Relaxed structures: Fm-3m YSb(100) on Fm-3m Au(111)

8 cells of YSb(100) on 21 of Au(111), with [01-1] along [01-1]; the film is strained by +0.6% and −0.4% in the plane and +0.2% along its normal. The learned potential PET-MAD placed the film on the substrate, for up to three pairs of terminations. DFT then relaxed up to 6 Å on each side of the interface, with the rest of the substrate held and the rest of the film rigid, and the same atoms of each slab alone.

The interface (105 Au, 32 Sb and 32 Y atoms), relaxed in r2SCAN+rVV10:
169
Lattice="-4.361 -7.5535 0 13.0831 -12.5892 0 0 0 34.56" pbc="T T F"
Au 8.724 -18.467 6.506
Au 7.27 -15.949 6.506
Au 10.177 -15.949 6.506
Au 2.909 -13.431 6.506
Au 5.816 -13.431 6.506
Au 8.724 -13.431 6.506
Au 11.631 -13.431 6.506
Au 1.455 -10.913 6.506
Au 4.362 -10.913 6.506
Au 7.27 -10.913 6.506
Au 10.177 -10.913 6.506
Au -2.906 -8.396 6.506
Au 0.002 -8.396 6.506
Au 2.909 -8.396 6.506
Au 5.816 -8.396 6.506
Au 8.724 -8.396 6.506
Au -1.452 -5.878 6.506
Au 1.455 -5.878 6.506
Au 4.362 -5.878 6.506
Au 0.002 -3.36 6.506
Au 2.909 -3.36 6.506
Au 7.269 -17.629 8.934
Au 5.815 -15.111 8.934
Au 8.722 -15.111 8.934
Au 1.454 -12.593 8.934
Au 4.361 -12.593 8.934
Au 7.269 -12.593 8.934
Au 10.176 -12.593 8.934
Au 0 -10.075 8.934
Au 2.908 -10.075 8.934
Au 5.815 -10.075 8.934
Au 8.722 -10.075 8.934
Au -1.453 -7.558 8.934
Au 1.454 -7.558 8.934
Au 4.361 -7.558 8.934
Au 7.269 -7.558 8.934
Au -2.907 -5.04 8.934
Au 0 -5.04 8.934
Au 2.908 -5.04 8.934
Au -1.454 -2.522 8.934
Au 1.454 -2.522 8.934
Au 0 -0.004 8.934
Au 5.815 -16.786 11.305
Au 8.722 -16.786 11.305
Au 4.361 -14.268 11.305
Au 7.268 -14.268 11.305
Au 10.176 -14.268 11.305
Au 2.907 -11.75 11.305
Au 5.815 -11.75 11.305
Au 8.722 -11.75 11.305
Au 11.629 -11.75 11.305
Au -1.454 -9.232 11.305
Au 1.454 -9.232 11.305
Au 4.361 -9.232 11.305
Au 7.268 -9.232 11.305
Au -2.907 -6.714 11.305
Au 0 -6.714 11.305
Au 2.907 -6.714 11.305
Au 5.815 -6.714 11.305
Au -1.454 -4.196 11.305
Au 1.454 -4.196 11.305
Au 4.361 -4.196 11.305
Au 0 -1.679 11.305
Au 7.258 -15.952 13.6
Au 2.887 -13.422 13.64
Au 8.735 -13.405 13.644
Au 4.383 -10.915 13.64
Au 2.903 -8.404 13.627
Au 5.838 -8.414 13.642
Au -1.462 -5.888 13.592
Au 8.737 -18.493 13.69
Au 10.204 -15.966 13.681
Au 4.376 -15.931 13.703
Au 5.819 -13.452 13.706
Au 11.606 -13.426 13.732
Au 1.428 -10.936 13.717
Au 7.255 -10.913 13.683
Au 10.166 -10.934 13.651
Au -2.944 -8.418 13.671
Au 0.025 -8.428 13.656
Au 1.494 -5.897 13.654
Au 4.37 -5.837 13.696
Au 2.89 -3.355 13.688
Au 0 -3.324 13.659
Au 8.684 -15.115 15.934
Au 4.374 -7.582 15.946
Au -1.447 -7.542 15.93
Au -0.022 -5.07 15.902
Au 7.253 -17.599 15.974
Au 4.337 -12.571 16.023
Au 2.938 -10.069 15.988
Au 8.754 -10.075 16.041
Au 10.146 -17.634 16.085
Au 7.279 -12.624 16.069
Au 5.869 -10.104 16.145
Au 1.464 -7.582 16.079
Au 7.243 -7.551 16.055
Au 1.444 -2.533 16.124
Au 5.761 -15.078 16.153
Au 1.412 -12.565 16.188
Au 10.218 -12.621 16.185
Au -0.005 -10.056 16.167
Au -4.337 -7.547 16.182
Au 2.879 -5.082 16.155
Au -1.475 -2.583 16.169
Sb 2.739 -13.456 18.568
Sb 8.749 -11.884 18.556
Sb 3.275 -3.682 18.612
Sb -0.505 -1.495 18.616
Y 7.403 -18.659 18.722
Sb 6.588 -15.681 18.687
Y 9.586 -14.892 18.707
Y 5.743 -12.676 18.705
Y 1.905 -10.45 18.723
Sb 4.895 -9.669 18.674
Y 7.915 -8.894 18.708
Y -1.886 -8.258 18.711
Y 4.076 -6.675 18.712
Y 0.292 -4.483 18.706
Sb 1.092 -7.465 18.765
Sb -2.689 -5.28 18.771
Y 8.74 -11.887 21.749
Sb 7.368 -18.652 21.798
Y 6.551 -15.656 21.774
Sb 9.555 -14.867 21.793
Y 2.74 -13.459 21.751
Sb 5.741 -12.672 21.788
Sb 1.928 -10.476 21.799
Y 4.931 -9.685 21.77
Sb 7.921 -8.896 21.79
Sb -1.894 -8.27 21.797
Y 1.113 -7.479 21.797
Sb 4.113 -6.69 21.795
Y -2.711 -5.272 21.8
Sb 0.294 -4.482 21.796
Y 3.289 -3.702 21.767
Y -0.53 -1.498 21.768
Sb 6.558 -15.662 24.83
Sb 2.742 -13.459 24.83
Sb 8.738 -11.885 24.83
Sb 4.923 -9.682 24.83
Sb 1.107 -7.479 24.83
Sb -2.709 -5.276 24.83
Sb 3.287 -3.702 24.83
Sb -0.529 -1.499 24.83
Y 7.378 -18.655 24.909
Y 9.558 -14.879 24.909
Y 5.742 -12.676 24.909
Y 1.926 -10.473 24.909
Y 7.923 -8.899 24.909
Y -1.89 -8.269 24.909
Y 4.107 -6.696 24.909
Y 0.291 -4.493 24.909
Y 6.556 -15.664 27.817
Y 2.74 -13.461 27.817
Y 8.736 -11.887 27.817
Y 4.921 -9.684 27.817
Y 1.105 -7.481 27.817
Y -2.711 -5.278 27.817
Y 3.285 -3.705 27.817
Y -0.531 -1.502 27.817
Sb 7.374 -18.653 28.067
Sb 9.555 -14.876 28.067
Sb 5.739 -12.673 28.067
Sb 1.923 -10.47 28.067
Sb 7.919 -8.896 28.067
Sb -1.893 -8.267 28.067
Sb 4.104 -6.693 28.067
Sb 0.288 -4.49 28.067

The strained slab of Fm-3m YSb(100) alone (32 Sb and 32 Y atoms), relaxed in r2SCAN+rVV10:
64
Lattice="-4.361 -7.5535 0 13.0831 -12.5892 0 0 0 23.04" pbc="T T F"
Sb 6.552 -15.673 6.772
Sb 2.736 -13.469 6.772
Sb 8.733 -11.896 6.772
Sb 4.917 -9.693 6.772
Sb 1.101 -7.49 6.772
Sb -2.715 -5.287 6.772
Sb 3.282 -3.713 6.772
Sb -0.534 -1.51 6.772
Y 7.37 -18.663 7.007
Y 9.55 -14.886 7.007
Y 5.735 -12.683 7.007
Y 1.919 -10.48 7.007
Y 7.915 -8.906 7.008
Y -1.897 -8.277 7.007
Y 4.099 -6.703 7.007
Y 0.284 -4.5 7.007
Y 6.554 -15.676 9.926
Y 2.737 -13.473 9.926
Y 8.734 -11.899 9.926
Y 4.918 -9.696 9.926
Y 1.102 -7.493 9.926
Y -2.714 -5.29 9.926
Y 3.283 -3.716 9.926
Y -0.533 -1.513 9.926
Sb 7.371 -18.666 10.016
Sb 9.552 -14.889 10.016
Sb 5.736 -12.686 10.016
Sb 1.92 -10.483 10.016
Sb 7.916 -8.909 10.016
Sb -1.896 -8.279 10.016
Sb 4.101 -6.706 10.016
Sb 0.285 -4.503 10.016
Sb 6.554 -15.679 13.027
Sb 2.738 -13.476 13.027
Sb 8.734 -11.902 13.027
Sb 4.918 -9.699 13.027
Sb 1.102 -7.496 13.027
Sb -2.714 -5.293 13.027
Sb 3.283 -3.719 13.027
Sb -0.533 -1.516 13.027
Y 7.373 -18.672 13.105
Y 9.554 -14.895 13.105
Y 5.738 -12.692 13.105
Y 1.922 -10.489 13.105
Y 7.918 -8.915 13.105
Y -1.894 -8.286 13.105
Y 4.102 -6.712 13.105
Y 0.287 -4.509 13.105
Y 6.552 -15.681 16.014
Y 2.736 -13.478 16.014
Y 8.732 -11.904 16.014
Y 4.916 -9.701 16.014
Y 1.1 -7.498 16.014
Y -2.716 -5.295 16.014
Y 3.281 -3.721 16.014
Y -0.535 -1.518 16.014
Sb 7.37 -18.669 16.263
Sb 9.55 -14.893 16.263
Sb 5.734 -12.689 16.263
Sb 1.919 -10.486 16.263
Sb 7.915 -8.913 16.263
Sb -1.897 -8.283 16.263
Sb 4.099 -6.71 16.263
Sb 0.283 -4.506 16.263
